Relaxed structures: P-3m1 La2O2Se(0001) on P63/mmc WS2(0001)

4 cells of La2O2Se(0001) on 7 of WS2(0001), with [1-210] along [5-4-10]; the film is strained by +2.9% and +2.9% in the plane and −2.3% along its normal. The learned potential PET-MAD placed the film on the substrate, for up to three pairs of terminations. DFT then relaxed up to 6 Å on each side of the interface, with the rest of the substrate held and the rest of the film rigid, and the same atoms of each slab alone.

The interface (24 La, 24 O, 56 S, 12 Se and 28 W atoms), relaxed in r2SCAN+rVV10:
144
Lattice="-1.5837 8.2292 0 -6.3348 -5.4861 0 0 0 57.6" pbc="T T F"
S -6.334 -1.83 7.035
S -3.166 -1.83 7.035
S -4.75 0.913 7.035
S -1.583 0.913 7.035
S -6.334 3.656 7.035
S -3.166 3.656 7.035
S -1.583 6.4 7.035
W -6.335 -3.659 8.597
W -4.752 -0.916 8.597
W -1.584 -0.916 8.597
W -6.335 1.827 8.597
W -3.168 1.827 8.597
W -4.752 4.57 8.597
W -1.584 4.57 8.597
S -6.335 -1.829 10.159
S -3.167 -1.829 10.159
S -4.751 0.914 10.159
S -1.584 0.914 10.159
S -6.335 3.657 10.159
S -3.167 3.657 10.159
S -1.584 6.4 10.159
S -6.335 -3.657 13.212
S -4.751 -0.914 13.212
S -1.584 -0.914 13.212
S -6.335 1.829 13.212
S -3.167 1.829 13.212
S -4.751 4.572 13.212
S -1.584 4.572 13.212
W -6.335 -1.829 14.774
W -3.167 -1.829 14.774
W -4.751 0.914 14.774
W -1.584 0.914 14.774
W -6.335 3.657 14.774
W -3.167 3.657 14.774
W -1.584 6.401 14.774
S -6.335 -3.657 16.336
S -4.751 -0.914 16.336
S -1.584 -0.914 16.336
S -6.335 1.829 16.336
S -3.167 1.829 16.336
S -4.751 4.572 16.336
S -1.584 4.572 16.336
S -6.335 -1.829 19.422
S -3.167 -1.829 19.422
S -4.751 0.914 19.422
S -1.584 0.914 19.422
S -6.335 3.657 19.422
S -3.167 3.657 19.422
S -1.584 6.401 19.422
W -6.335 -3.657 20.984
W -4.751 -0.914 20.984
W -1.584 -0.914 20.984
W -6.335 1.829 20.984
W -3.167 1.829 20.984
W -4.751 4.572 20.984
W -1.584 4.572 20.984
S -6.335 -1.829 22.545
S -3.167 -1.829 22.545
S -4.751 0.914 22.545
S -1.584 0.914 22.545
S -6.335 3.657 22.545
S -3.167 3.657 22.545
S -1.584 6.401 22.545
S -6.331 -3.659 25.677
S -4.756 -0.913 25.66
S -1.576 -0.907 25.661
S -6.333 1.83 25.676
S -3.168 1.831 25.677
S -4.745 4.565 25.662
S -1.579 4.574 25.678
W -6.329 -1.832 27.238
W -3.165 -1.828 27.211
W -4.753 0.908 27.238
W -1.585 0.914 27.238
W -6.326 3.657 27.239
W -3.165 3.661 27.24
W -1.584 6.407 27.239
S -6.327 -3.664 28.806
S -4.741 -0.926 28.789
S -1.595 -0.912 28.791
S -6.332 1.829 28.814
S -3.175 1.828 28.805
S -4.742 4.586 28.792
S -1.577 4.581 28.805
O -1.608 2.695 31.641
O -4.736 -0.009 31.665
O -5.624 4.08 31.663
O -2.391 6.749 31.663
La -6.343 -4.599 32.145
La -7.181 -0.498 32.146
La -3.981 2.214 32.147
La -3.195 -1.876 32.152
Se -5.569 -2.328 34.16
Se -2.397 0.406 34.159
Se -6.363 1.781 34.165
Se -3.201 4.52 34.16
La -4.778 -0.047 36.175
La -1.61 2.695 36.175
La -5.571 4.066 36.175
La -2.402 6.809 36.175
O -6.362 -4.62 36.786
O -3.195 -1.877 36.786
O -7.154 -0.506 36.786
O -3.986 2.238 36.786
O -4.778 -0.05 38.52
O -1.611 2.693 38.52
O -5.57 4.065 38.52
O -2.402 6.808 38.52
La -6.362 -4.621 39.131
La -3.194 -1.878 39.131
La -7.154 -0.506 39.131
La -3.986 2.237 39.131
Se -5.569 -2.333 41.149
Se -2.401 0.41 41.149
Se -6.361 1.781 41.149
Se -3.193 4.524 41.149
La -4.778 -0.048 43.165
La -1.611 2.695 43.165
La -5.57 4.067 43.165
La -2.402 6.81 43.165
O -6.362 -4.62 43.777
O -3.195 -1.877 43.777
O -7.154 -0.506 43.777
O -3.986 2.238 43.777
O -4.778 -0.05 45.51
O -1.611 2.693 45.51
O -5.57 4.065 45.51
O -2.402 6.808 45.51
La -6.362 -4.621 46.122
La -3.194 -1.878 46.122
La -7.154 -0.506 46.122
La -3.986 2.237 46.122
Se -5.572 -2.333 48.154
Se -2.404 0.41 48.154
Se -6.364 1.782 48.154
Se -3.196 4.525 48.154
La -4.78 -0.053 50.187
La -1.612 2.69 50.187
La -5.571 4.062 50.187
La -2.404 6.805 50.187
O -6.363 -4.624 50.698
O -3.195 -1.881 50.698
O -7.154 -0.509 50.698
O -3.987 2.234 50.698

The strained slab of P-3m1 La2O2Se(0001) alone (24 La, 24 O and 12 Se atoms), relaxed in r2SCAN+rVV10:
60
Lattice="-1.5837 8.2292 0 -6.3348 -5.4861 0 0 0 33.6" pbc="T T F"
O -4.814 -0.01 7.27
O -1.568 2.673 7.27
O -5.548 4.068 7.273
O -2.434 6.791 7.27
La -6.383 -4.595 7.79
La -3.158 -1.905 7.791
La -7.136 -0.505 7.788
La -4.015 2.222 7.79
Se -5.565 -2.334 9.807
Se -2.405 0.407 9.806
Se -6.366 1.783 9.809
Se -3.19 4.517 9.809
La -4.776 -0.048 11.823
La -1.607 2.694 11.824
La -5.566 4.066 11.824
La -2.401 6.808 11.824
O -6.359 -4.622 12.438
O -3.191 -1.878 12.438
O -7.151 -0.507 12.438
O -3.983 2.236 12.438
O -4.775 -0.051 14.171
O -1.607 2.692 14.171
O -5.566 4.063 14.171
O -2.399 6.806 14.171
La -6.358 -4.622 14.783
La -3.191 -1.879 14.783
La -7.15 -0.508 14.783
La -3.983 2.236 14.783
Se -5.566 -2.335 16.8
Se -2.398 0.408 16.8
Se -6.357 1.78 16.8
Se -3.19 4.523 16.8
La -4.775 -0.049 18.817
La -1.607 2.694 18.817
La -5.566 4.065 18.817
La -2.399 6.808 18.817
O -6.359 -4.622 19.428
O -3.191 -1.878 19.428
O -7.151 -0.507 19.428
O -3.983 2.236 19.428
O -4.775 -0.051 21.162
O -1.607 2.692 21.162
O -5.566 4.063 21.162
O -2.399 6.806 21.162
La -6.358 -4.622 21.773
La -3.191 -1.879 21.773
La -7.15 -0.508 21.773
La -3.983 2.236 21.773
Se -5.568 -2.334 23.806
Se -2.401 0.409 23.806
Se -6.36 1.78 23.806
Se -3.193 4.524 23.806
La -4.776 -0.054 25.839
La -1.609 2.689 25.839
La -5.568 4.061 25.839
La -2.401 6.804 25.839
O -6.359 -4.625 26.35
O -3.192 -1.882 26.35
O -7.151 -0.511 26.35
O -3.984 2.232 26.35
